Relaxed crystal structures

Ba6Os2ON6 (R-3), relaxed in r2SCAN:
{"group": "R-3", "cell": {"a": 8.087, "c": 17.321}, "sites": [["Ba", "18f", 0.0146, 0.4317, 0.7482], ["Os", "6c", 0, 0, 0.2492], ["O", "3a", 0, 0, 0], ["N", "18f", 0.0061, 0.2277, 0.2486]]}

Ba7Ru4O15Cl2 (R-3m), relaxed in r2SCAN:
{"group": "R-3m", "cell": {"a": 5.807, "c": 51.893}, "sites": [["Ba", "3a", 0, 0, 0], ["Ba", "6c", 0, 0, 0.2866], ["Ba", "6c", 0, 0, 0.0833], ["Ba", "6c", 0, 0, 0.2064], ["Ru", "6c", 0, 0, 0.3539], ["Ru", "6c", 0, 0, 0.4061], ["Cl", "6c", 0, 0, 0.1442], ["O", "9e", 0.5, 0, 0], ["O", "18h", 0.1819, 0.8181, 0.0455], ["O", "18h", 0.4938, 0.5062, 0.0912]]}

Ba4Nb6O13 (I4mm), relaxed in r2SCAN:
{"group": "I4mm", "cell": {"a": 4.157, "c": 37.89}, "sites": [["Nb", "4b", 0, 0.5, 0], ["O", "2a", 0, 0, 0.5001], ["Nb", "2a", 0, 0, 0.9463], ["O", "4b", 0, 0.5, 0.944], ["O", "2a", 0, 0, 0.8895], ["Ba", "2a", 0, 0, 0.395], ["Nb", "2a", 0, 0, 0.053], ["O", "4b", 0, 0.5, 0.0559], ["O", "2a", 0, 0, 0.1099], ["Ba", "2a", 0, 0, 0.6075], ["Nb", "2a", 0, 0, 0.1622], ["O", "4b", 0, 0.5, 0.1628], ["O", "2a", 0, 0, 0.2161], ["Ba", "2a", 0, 0, 0.7156], ["Nb", "2a", 0, 0, 0.2703], ["O", "4b", 0, 0.5, 0.2697], ["O", "2a", 0, 0, 0.3231], ["Ba", "2a", 0, 0, 0.8215]]}

Ba4Nb6O13 (P4mm), relaxed in r2SCAN:
{"group": "P4mm", "cell": {"a": 4.083, "c": 20.234}, "sites": [["Nb", "2c", 0.5, 0, 0], ["O", "1b", 0.5, 0.5, -0.0421], ["Nb", "1a", 0, 0, 0.0959], ["O", "2c", 0.5, 0, 0.1042], ["O", "1a", 0, 0, 0.2069], ["Ba", "1b", 0.5, 0.5, 0.2023], ["Nb", "1a", 0, 0, 0.3058], ["O", "2c", 0.5, 0, 0.3065], ["O", "1a", 0, 0, 0.4064], ["Ba", "1b", 0.5, 0.5, 0.4077], ["Nb", "1a", 0, 0, 0.5088], ["O", "2c", 0.5, 0, 0.5089], ["O", "1a", 0, 0, 0.6113], ["Ba", "1b", 0.5, 0.5, 0.6101], ["Nb", "1a", 0, 0, 0.7135], ["O", "2c", 0.5, 0, 0.7122], ["O", "1a", 0, 0, 0.8088], ["Ba", "1b", 0.5, 0.5, 0.8183]]}
